Relaxed point defects in La4Pt6O19 (Pn-3)

Each is one defect in a periodic cell, named by the atoms that it adds and removes. Nearby atoms may have rearranged, and its site needn't be the most stable one. Unless it was free, the lattice is the bulk crystal's, which may come from another functional.

One O vacancy (La8O37Pt12, net moment 3.7 μB), relaxed in r2SCAN:
57
Lattice="9.214 0 0 0 9.214 0 0 0 9.214" pbc="T T T"
O 6.57 0.812 0.318
O 7.043 3.952 0.377
La 3.829 1.19 0.749
O 4.201 6.585 0.9
O 0.295 6.798 0.866
Pt 2.255 6.738 1.008
O 6.856 6.837 1.022
La 0.908 3.646 1.134
O 5.234 8.797 2.095
Pt 6.84 0.791 2.28
O 2.339 2.211 2.291
O 8.324 2.219 2.261
O 5.465 2.309 2.333
Pt 6.948 3.727 2.345
O 8.41 8.844 2.253
O 8.492 4.941 2.402
Pt 8.324 6.91 2.424
Pt 5.376 6.821 2.45
O 2.323 8.106 2.47
O 2.18 5.342 2.564
O 5.394 4.88 2.678
La 1.016 0.691 3.525
La 3.626 3.612 3.747
O 6.874 6.97 3.832
O 0.256 7.172 4.048
O 4.188 6.552 4.082
Pt 2.221 6.817 4.086
O 7.037 0.623 4.26
O 7.029 3.761 4.276
O 2.182 8.508 5.144
O 5.027 2.319 5.288
O 8.938 1.912 5.352
O 2.325 2.146 5.433
Pt 6.984 2.214 5.439
La 5.824 5.512 5.508
La 8.336 8.463 5.869
O 3.772 4.302 6.181
O 0.766 4.307 6.512
Pt 2.27 5.557 6.566
Pt 3.807 2.376 6.838
Pt 0.906 2.353 6.872
O 7.019 3.75 6.86
O 6.896 0.918 6.979
O 3.713 6.913 6.957
O 0.887 7.005 6.979
O 7.003 6.885 7.07
Pt 2.36 8.424 7.132
O 0.809 0.424 7.23
O 3.937 0.443 7.389
La 8.531 5.467 8.202
O 2.349 2.514 8.27
Pt 6.914 2.402 8.369
O 4.968 2.622 8.414
O 8.917 2.639 8.441
La 5.452 7.927 8.532
O 1.925 5.247 8.898
O 2.582 8.36 9.103
